Relaxed structures from a DFT study of Cu on Ge's site at the 30° Shockley partial in Ge (Fd-3m)

They can include metastable forms and reference structures, such as a clean host or a free molecule. Learned potentials proposed many of the starting structures, and made any amorphous part.

The defect in the perfect supercell (CuGe575, charge -1), relaxed in r2SCAN:
576
Lattice="20.8635 -19.6703 0 20.8635 19.6703 0 0 0 16.0607" pbc="T T T"
Ge 20.865 -17.213 0
Ge 23.181 -16.395 0
Ge 16.228 -13.935 0.001
Ge 23.181 -13.937 0.001
Ge 18.547 -13.114 0
Ge 25.498 -13.119 0
Ge 11.59 -10.658 0
Ge 18.547 -10.656 0
Ge 25.499 -10.66 0.003
Ge 13.908 -9.838 0
Ge 20.865 -9.836 0
Ge 13.91 -7.378 -0.001
Ge 20.869 -7.378 -0.001
Ge 27.845 -7.384 0.001
Ge 9.27 -6.56 -0.001
Ge 16.228 -6.558 0
Ge 23.189 -6.56 -0.001
Ge 9.273 -4.101 -0.001
Ge 16.23 -4.099 -0.001
Ge 23.193 -4.102 -0.001
Ge 4.633 -3.283 -0.001
Ge 11.591 -3.28 -0.001
Ge 18.549 -3.278 -0.001
Ge 4.635 -0.825 -0.001
Ge 11.591 -0.821 -0.001
Ge 25.51 -0.829 -0.001
Ge 39.412 -0.82 0
Ge 0.001 -0.001 0.001
Ge 6.953 -0.004 0
Ge 13.909 0.001 -0.001
Ge 20.866 0 -0.001
Ge 34.779 -0.002 -0.001
Ge 27.823 2.447 0
Ge 6.954 2.454 -0.001
Ge 34.776 2.456 0.003
Ge 9.271 3.276 0.001
Ge 23.182 3.276 -0.001
Ge 30.141 3.268 -0.001
Ge 37.093 3.277 0
Ge 9.271 5.733 -0.001
Ge 30.137 5.729 -0.001
Ge 11.586 6.562 0.001
Ge 25.497 6.553 -0.001
Ge 32.454 6.552 0
Ge 25.494 9.012 -0.002
Ge 27.813 9.831 -0.001
Ge 16.145 13.113 -0.001
Ge 18.544 16.392 0.003
Ge 19.704 -16.394 2.008
Ge 19.704 -13.936 2.008
Ge 26.66 -13.936 2.007
Ge 15.068 -13.115 2.008
Ge 22.021 -13.116 2.008
Ge 15.068 -10.656 2.008
Ge 22.022 -10.657 2.009
Ge 28.981 -10.656 2.006
Ge 17.386 -9.836 2.008
Ge 24.339 -9.839 2.009
Ge 10.431 -7.38 2.006
Ge 17.389 -7.377 2.007
Ge 24.347 -7.38 2.007
Ge 31.299 -7.368 2.004
Ge 12.749 -6.559 2.007
Ge 19.707 -6.557 2.007
Ge 26.668 -6.567 2.002
Ge 33.628 -6.569 2.038
Ge 5.794 -4.102 2.006
Ge 12.752 -4.1 2.006
Ge 19.71 -4.098 2.006
Ge 26.68 -4.108 2.003
Ge 33.607 -4.108 2.01
Ge 8.113 -3.282 2.007
Ge 15.07 -3.279 2.006
Ge 22.03 -3.281 2.006
Ge 29.006 -3.302 1.989
Ge 35.928 -3.287 2
Ge 1.16 -0.822 2.008
Ge 8.114 -0.824 2.007
Ge 15.069 -0.819 2.006
Ge 22.027 -0.822 2.006
Ge 28.991 -0.839 2.003
Ge 35.933 -0.827 2.007
Ge 3.477 -0.003 2.008
Ge 10.432 -0.003 2.007
Ge 17.387 0.003 2.005
Ge 24.348 -0.006 2.006
Ge 31.307 -0.014 2.001
Ge 38.249 -0.003 2.007
Ge 31.3 2.448 2.006
Ge 3.478 2.455 2.008
Ge 10.431 2.456 2.007
Ge 17.383 2.464 2.003
Ge 24.343 2.454 2.007
Ge 38.251 2.455 2.008
Ge 5.795 3.276 2.007
Ge 12.749 3.278 2.007
Ge 19.702 3.282 2.006
Ge 26.662 3.271 2.006
Ge 33.615 3.276 2.008
Ge 12.745 5.738 2.005
Ge 19.697 5.741 2.002
Ge 26.658 5.731 2.007
Ge 33.613 5.735 2.009
Ge 8.112 6.556 2.006
Ge 15.056 6.575 2
Ge 22.017 6.557 2.006
Ge 28.976 6.551 2.006
Ge 15.04 9.041 1.985
Ge 22.012 9.016 2.003
Ge 28.975 9.011 2.006
Ge 10.433 9.84 1.999
Ge 17.363 9.849 2
Ge 24.333 9.832 2.006
Ge 31.293 9.832 2.007
Ge 17.362 12.308 1.992
Ge 24.334 12.291 2.003
Ge 19.688 13.114 2.003
Ge 26.654 13.109 2.006
Ge 19.705 15.572 2.006
Ge 22.022 16.39 2.008
Ge 20.864 -17.215 4.015
Ge 23.181 -16.395 4.015
Ge 16.227 -13.936 4.016
Ge 23.182 -13.936 4.015
Ge 18.544 -13.115 4.016
Ge 25.499 -13.116 4.015
Ge 11.589 -10.657 4.015
Ge 18.545 -10.656 4.016
Ge 25.501 -10.657 4.015
Ge 13.908 -9.837 4.015
Ge 20.863 -9.836 4.016
Ge 27.819 -9.838 4.013
Ge 13.909 -7.378 4.015
Ge 20.866 -7.378 4.015
Ge 27.819 -7.379 4.016
Ge 9.27 -6.561 4.014
Ge 16.228 -6.557 4.015
Ge 23.184 -6.56 4.015
Ge 30.137 -6.566 4.013
Ge 9.273 -4.102 4.014
Ge 16.23 -4.098 4.014
Ge 23.192 -4.101 4.013
Ge 30.144 -4.106 4.015
Ge 37.086 -4.098 4.012
Ge 4.636 -3.282 4.015
Ge 11.591 -3.281 4.014
Ge 18.549 -3.278 4.015
Ge 25.514 -3.286 4.011
Ge 32.46 -3.279 4.016
Ge 4.637 -0.823 4.015
Ge 11.592 -0.822 4.014
Ge 18.548 -0.818 4.013
Ge 25.508 -0.827 4.014
Ge 32.456 -0.823 4.017
Ge 39.408 -0.823 4.015
Ge 6.955 -0.003 4.015
Ge 13.91 -0.001 4.014
Ge 20.867 0 4.014
Ge 27.828 -0.013 4.011
Ge 34.775 -0.004 4.014
Ge 27.822 2.448 4.014
Ge 6.955 2.456 4.015
Ge 13.908 2.458 4.014
Ge 20.863 2.459 4.013
Ge 34.774 2.454 4.016
Ge 9.272 3.278 4.015
Ge 16.224 3.283 4.011
Ge 23.183 3.275 4.015
Ge 30.139 3.271 4.013
Ge 37.091 3.276 4.015
Ge 9.272 5.736 4.014
Ge 16.219 5.744 4.008
Ge 23.178 5.735 4.013
Ge 30.136 5.731 4.014
Ge 11.589 6.559 4.013
Ge 18.537 6.563 4.011
Ge 25.497 6.552 4.015
Ge 32.453 6.554 4.016
Ge 11.586 9.018 4.01
Ge 18.53 9.023 4.007
Ge 25.494 9.011 4.014
Ge 13.904 9.839 4.013
Ge 20.852 9.836 4.011
Ge 27.814 9.83 4.015
Ge 13.905 12.295 4.036
Ge 20.857 12.295 4.01
Ge 27.816 12.289 4.013
Ge 16.222 13.113 4.015
Ge 23.177 13.111 4.013
Ge 23.182 15.569 4.015
Ge 18.542 16.388 4.014
Ge 20.862 19.667 4.015
Ge 19.704 -16.395 6.023
Ge 19.704 -13.936 6.023
Ge 26.66 -13.935 6.022
Ge 15.067 -13.115 6.023
Ge 22.022 -13.116 6.023
Ge 15.067 -10.656 6.023
Ge 22.023 -10.657 6.023
Ge 28.977 -10.655 6.022
Ge 17.385 -9.836 6.023
Ge 24.341 -9.838 6.023
Ge 10.43 -7.379 6.022
Ge 17.388 -7.377 6.023
Ge 24.342 -7.379 6.024
Ge 31.293 -7.377 6.024
Ge 12.749 -6.559 6.022
Ge 19.706 -6.557 6.024
Ge 26.659 -6.562 6.024
Ge 33.611 -6.558 6.021
Ge 5.796 -4.102 6.022
Ge 12.751 -4.1 6.022
Ge 19.711 -4.098 6.022
Ge 26.667 -4.104 6.024
Ge 33.612 -4.099 6.025
Ge 8.114 -3.282 6.022
Ge 15.07 -3.28 6.022
Ge 22.032 -3.281 6.023
Ge 28.986 -3.287 6.024
Ge 35.932 -3.283 6.023
Ge 1.159 -0.823 6.022
Ge 8.115 -0.823 6.022
Ge 15.07 -0.821 6.022
Ge 22.028 -0.822 6.023
Ge 28.983 -0.828 6.024
Ge 35.931 -0.824 6.023
Ge 3.477 -0.003 6.022
Ge 10.432 -0.002 6.022
Ge 17.387 0.002 6.021
Ge 24.349 -0.007 6.024
Ge 31.298 -0.002 6.024
Ge 38.249 -0.004 6.023
Ge 3.478 2.456 6.022
Ge 10.432 2.457 6.022
Ge 17.384 2.463 6.021
Ge 24.343 2.453 6.023
Ge 31.296 2.455 6.024
Ge 38.25 2.455 6.023
Ge 5.795 3.276 6.022
Ge 12.749 3.279 6.021
Ge 19.703 3.281 6.021
Ge 26.663 3.268 6.024
Ge 33.614 3.275 6.023
Ge 12.746 5.738 6.022
Ge 19.697 5.741 6.021
Ge 26.658 5.729 6.023
Ge 33.613 5.734 6.023
Ge 28.976 6.549 6.023
Ge 8.114 6.556 6.022
Ge 15.064 6.556 6.021
Ge 22.017 6.557 6.022
Ge 15.061 9.012 6.02
Ge 22.013 9.016 6.021
Ge 28.975 9.01 6.023
Ge 10.433 9.834 6.022
Ge 17.377 9.839 6.02
Ge 24.333 9.832 6.022
Ge 31.293 9.832 6.023
Ge 17.385 12.298 6.021
Ge 24.337 12.29 6.021
Ge 19.702 13.113 6.021
Ge 26.656 13.109 6.022
Ge 19.702 15.572 6.022
Ge 22.021 16.389 6.022
Ge 20.864 -17.215 8.03
Ge 23.181 -16.395 8.03
Ge 16.227 -13.936 8.03
Ge 23.182 -13.936 8.03
Ge 18.544 -13.115 8.03
Ge 25.499 -13.116 8.03
Ge 11.589 -10.657 8.031
Ge 18.545 -10.656 8.03
Ge 25.501 -10.657 8.03
Ge 13.908 -9.837 8.031
Ge 20.863 -9.837 8.03
Ge 27.819 -9.839 8.032
Ge 13.909 -7.378 8.03
Ge 20.866 -7.378 8.031
Ge 27.82 -7.379 8.031
Ge 9.27 -6.561 8.031
Ge 16.228 -6.557 8.031
Ge 23.185 -6.56 8.033
Ge 30.138 -6.566 8.035
Ge 9.273 -4.102 8.03
Ge 16.231 -4.098 8.03
Ge 23.192 -4.101 8.033
Ge 30.145 -4.107 8.034
Ge 37.086 -4.099 8.034
Ge 4.636 -3.282 8.029
Ge 11.591 -3.281 8.03
Ge 18.549 -3.278 8.031
Ge 25.514 -3.287 8.037
Ge 32.461 -3.281 8.036
Ge 4.637 -0.823 8.029
Ge 11.592 -0.822 8.029
Ge 18.548 -0.818 8.03
Ge 25.508 -0.828 8.034
Ge 32.456 -0.825 8.032
Ge 39.408 -0.823 8.031
Ge 6.955 -0.003 8.029
Ge 13.91 -0.001 8.029
Ge 20.867 0 8.03
Ge 27.829 -0.013 8.038
Ge 34.775 -0.005 8.033
Ge 27.822 2.448 8.034
Ge 6.955 2.456 8.03
Ge 13.908 2.458 8.029
Ge 20.863 2.459 8.03
Ge 34.773 2.454 8.03
Ge 9.272 3.278 8.029
Ge 16.225 3.282 8.031
Ge 23.182 3.275 8.031
Ge 30.139 3.27 8.035
Ge 37.09 3.276 8.03
Ge 9.273 5.736 8.03
Ge 16.22 5.742 8.032
Ge 23.177 5.735 8.03
Ge 30.136 5.73 8.033
Ge 11.589 6.559 8.03
Ge 18.538 6.562 8.03
Ge 25.497 6.551 8.031
Ge 32.453 6.554 8.03
Ge 11.586 9.018 8.033
Ge 18.532 9.022 8.034
Ge 25.494 9.011 8.03
Ge 13.905 9.838 8.026
Ge 20.853 9.836 8.03
Ge 27.814 9.83 8.031
Ge 13.905 12.294 8.006
Ge 20.858 12.294 8.031
Ge 27.815 12.289 8.03
Ge 16.222 13.112 8.027
Ge 23.177 13.111 8.03
Ge 23.182 15.569 8.029
Ge 18.542 16.388 8.03
Ge 20.862 19.667 8.03
Ge 19.704 -16.394 10.037
Ge 19.704 -13.935 10.037
Ge 26.66 -13.936 10.037
Ge 15.068 -13.115 10.038
Ge 22.022 -13.116 10.037
Ge 15.068 -10.656 10.038
Ge 22.022 -10.657 10.037
Ge 28.981 -10.656 10.04
Ge 17.386 -9.836 10.038
Ge 24.339 -9.839 10.037
Ge 10.431 -7.379 10.038
Ge 17.388 -7.377 10.038
Ge 24.348 -7.381 10.04
Ge 31.302 -7.369 10.043
Ge 12.749 -6.559 10.038
Ge 19.707 -6.557 10.04
Ge 26.67 -6.567 10.046
Ge 33.632 -6.575 10.007
Ge 5.794 -4.102 10.037
Ge 12.751 -4.099 10.037
Ge 19.71 -4.098 10.038
Ge 26.68 -4.109 10.046
Ge 33.609 -4.114 10.041
Ge 8.112 -3.282 10.037
Ge 15.07 -3.279 10.038
Ge 22.03 -3.281 10.04
Ge 35.928 -3.287 10.046
Ge 1.16 -0.822 10.037
Ge 8.114 -0.824 10.037
Ge 15.069 -0.819 10.037
Ge 22.027 -0.822 10.039
Ge 28.992 -0.84 10.046
Ge 35.933 -0.828 10.039
Ge 3.477 -0.003 10.036
Ge 10.432 -0.002 10.036
Ge 17.387 0.003 10.039
Ge 24.348 -0.006 10.041
Ge 31.309 -0.018 10.05
Ge 38.249 -0.003 10.038
Ge 31.301 2.446 10.043
Ge 3.478 2.455 10.037
Ge 10.431 2.456 10.037
Ge 17.383 2.463 10.04
Ge 24.343 2.454 10.039
Ge 38.251 2.455 10.037
Ge 5.795 3.276 10.037
Ge 12.749 3.278 10.036
Ge 19.702 3.281 10.038
Ge 26.662 3.271 10.041
Ge 33.615 3.275 10.038
Ge 12.746 5.737 10.038
Ge 19.696 5.741 10.04
Ge 26.657 5.731 10.039
Ge 33.613 5.735 10.038
Ge 8.112 6.556 10.038
Ge 15.058 6.571 10.039
Ge 22.016 6.557 10.038
Ge 28.976 6.551 10.04
Ge 22.012 9.016 10.04
Ge 28.974 9.01 10.039
Ge 10.433 9.839 10.044
Ge 17.364 9.848 10.039
Ge 24.333 9.832 10.038
Ge 31.293 9.832 10.039
Ge 17.365 12.307 10.049
Ge 24.333 12.291 10.039
Ge 19.69 13.113 10.036
Ge 26.653 13.109 10.039
Ge 19.704 15.572 10.037
Ge 22.022 16.389 10.035
Ge 29.008 -3.303 10.06
Ge 15.043 9.035 10.051
Ge 20.865 -17.214 12.045
Ge 23.181 -16.395 12.044
Ge 16.228 -13.934 12.045
Ge 23.181 -13.937 12.044
Ge 18.547 -13.114 12.045
Ge 25.498 -13.119 12.045
Ge 11.59 -10.658 12.046
Ge 18.547 -10.655 12.045
Ge 25.498 -10.66 12.043
Ge 13.908 -9.838 12.046
Ge 20.865 -9.836 12.046
Ge 27.814 -9.843 12.047
Ge 13.91 -7.378 12.045
Ge 20.869 -7.378 12.046
Ge 27.846 -7.385 12.049
Ge 9.27 -6.56 12.046
Ge 16.228 -6.558 12.046
Ge 23.189 -6.56 12.048
Ge 9.273 -4.101 12.045
Ge 16.23 -4.099 12.045
Ge 23.193 -4.102 12.047
Ge 4.633 -3.283 12.044
Ge 11.591 -3.28 12.045
Ge 18.549 -3.278 12.046
Ge 4.635 -0.825 12.044
Ge 11.591 -0.821 12.045
Ge 18.547 -0.819 12.046
Ge 25.51 -0.829 12.047
Ge 39.412 -0.821 12.045
Ge 0 -0.002 12.043
Ge 6.953 -0.004 12.044
Ge 13.909 0.001 12.045
Ge 20.866 0 12.046
Ge 34.779 -0.003 12.048
Ge 27.823 2.447 12.047
Ge 6.954 2.454 12.045
Ge 13.907 2.461 12.045
Ge 20.862 2.459 12.046
Ge 34.775 2.456 12.044
Ge 9.271 3.276 12.043
Ge 16.222 3.29 12.046
Ge 23.182 3.276 12.046
Ge 30.141 3.268 12.049
Ge 37.093 3.278 12.046
Ge 9.271 5.734 12.045
Ge 23.177 5.735 12.046
Ge 30.137 5.729 12.047
Ge 16.213 5.752 12.049
Ge 11.586 6.562 12.042
Ge 18.534 6.567 12.045
Ge 25.497 6.553 12.046
Ge 32.454 6.552 12.046
Ge 18.524 9.027 12.049
Ge 25.494 9.012 12.046
Ge 20.847 9.838 12.045
Ge 27.814 9.831 12.046
Ge 13.878 9.918 12.042
Ge 20.844 12.297 12.048
Ge 27.815 12.29 12.045
Ge 16.144 13.108 12.037
Ge 23.168 13.11 12.046
Ge 23.178 15.569 12.045
Ge 18.541 16.391 12.041
Ge 30.185 -6.604 12.098
Ge 30.185 -4.139 12.064
Ge 37.092 -4.102 12.055
Ge 25.515 -3.288 12.05
Ge 32.513 -3.331 12.101
Ge 32.474 -0.857 12.055
Ge 27.83 -0.013 12.051
Ge 11.586 9.019 12.058
Ge 13.776 12.397 12.104
Cu 33.601 -6.558 14.048
Ge 15.025 9.062 14.048
Ge 17.329 12.316 14.049
Ge 19.713 -16.383 14.053
Ge 26.646 -13.954 14.053
Ge 19.71 -13.928 14.053
Ge 15.069 -13.117 14.053
Ge 22.027 -13.111 14.053
Ge 15.068 -10.657 14.053
Ge 22.027 -10.654 14.053
Ge 28.951 -10.693 14.053
Ge 31.242 -9.855 14.051
Ge 17.387 -9.837 14.053
Ge 24.345 -9.837 14.054
Ge 10.431 -7.379 14.052
Ge 17.389 -7.378 14.053
Ge 24.355 -7.379 14.054
Ge 31.457 -7.431 14.057
Ge 12.749 -6.559 14.053
Ge 19.708 -6.558 14.053
Ge 26.679 -6.569 14.055
Ge 33.731 -4.239 14.064
Ge 5.794 -4.102 14.052
Ge 12.751 -4.099 14.052
Ge 19.71 -4.099 14.053
Ge 26.683 -4.109 14.054
Ge 8.112 -3.281 14.052
Ge 15.069 -3.279 14.053
Ge 22.03 -3.282 14.053
Ge 29.008 -3.302 14.055
Ge 35.944 -3.235 14.053
Ge 1.155 -0.827 14.052
Ge 8.113 -0.822 14.052
Ge 15.069 -0.819 14.052
Ge 22.028 -0.822 14.053
Ge 28.993 -0.842 14.055
Ge 35.959 -0.791 14.054
Ge 3.472 -0.009 14.052
Ge 10.431 -0.001 14.052
Ge 17.386 0.004 14.052
Ge 24.348 -0.006 14.054
Ge 31.312 -0.022 14.055
Ge 38.267 0.02 14.053
Ge 3.471 2.447 14.053
Ge 31.303 2.442 14.054
Ge 10.431 2.459 14.052
Ge 17.382 2.464 14.052
Ge 24.343 2.453 14.053
Ge 38.263 2.471 14.053
Ge 5.786 3.263 14.053
Ge 12.747 3.284 14.052
Ge 19.701 3.283 14.052
Ge 26.662 3.271 14.054
Ge 33.617 3.272 14.054
Ge 12.743 5.744 14.052
Ge 19.695 5.742 14.052
Ge 26.658 5.73 14.053
Ge 33.614 5.732 14.053
Ge 8.094 6.53 14.053
Ge 15.05 6.592 14.051
Ge 22.015 6.558 14.052
Ge 28.976 6.551 14.053
Ge 22.011 9.018 14.052
Ge 28.975 9.01 14.053
Ge 24.332 9.833 14.052
Ge 31.293 9.832 14.053
Ge 17.354 9.856 14.05
Ge 24.333 12.292 14.052
Ge 19.664 13.112 14.051
Ge 26.653 13.11 14.053
Ge 19.696 15.57 14.052
Ge 22.015 16.386 14.052
Ge 30.182 -6.603 16.01
Ge 30.185 -4.138 16.047
Ge 32.511 -3.322 16.014
Ge 11.584 9.02 16.045
Ge 13.874 9.924 16.049
Ge 13.773 12.408 16.003
Ge 27.815 -9.842 16.059
Ge 37.094 -4.098 16.051
Ge 25.515 -3.288 16.058
Ge 32.472 -0.851 16.058
Ge 18.547 -0.819 16.059
Ge 27.83 -0.013 16.058
Ge 13.907 2.461 16.058
Ge 20.862 2.459 16.059
Ge 16.222 3.29 16.057
Ge 23.177 5.736 16.059
Ge 16.213 5.753 16.053
Ge 18.534 6.568 16.058
Ge 18.524 9.027 16.052
Ge 20.847 9.838 16.058
Ge 20.844 12.297 16.053
Ge 27.815 12.29 16.059
Ge 23.167 13.111 16.058
Ge 23.178 15.569 16.059
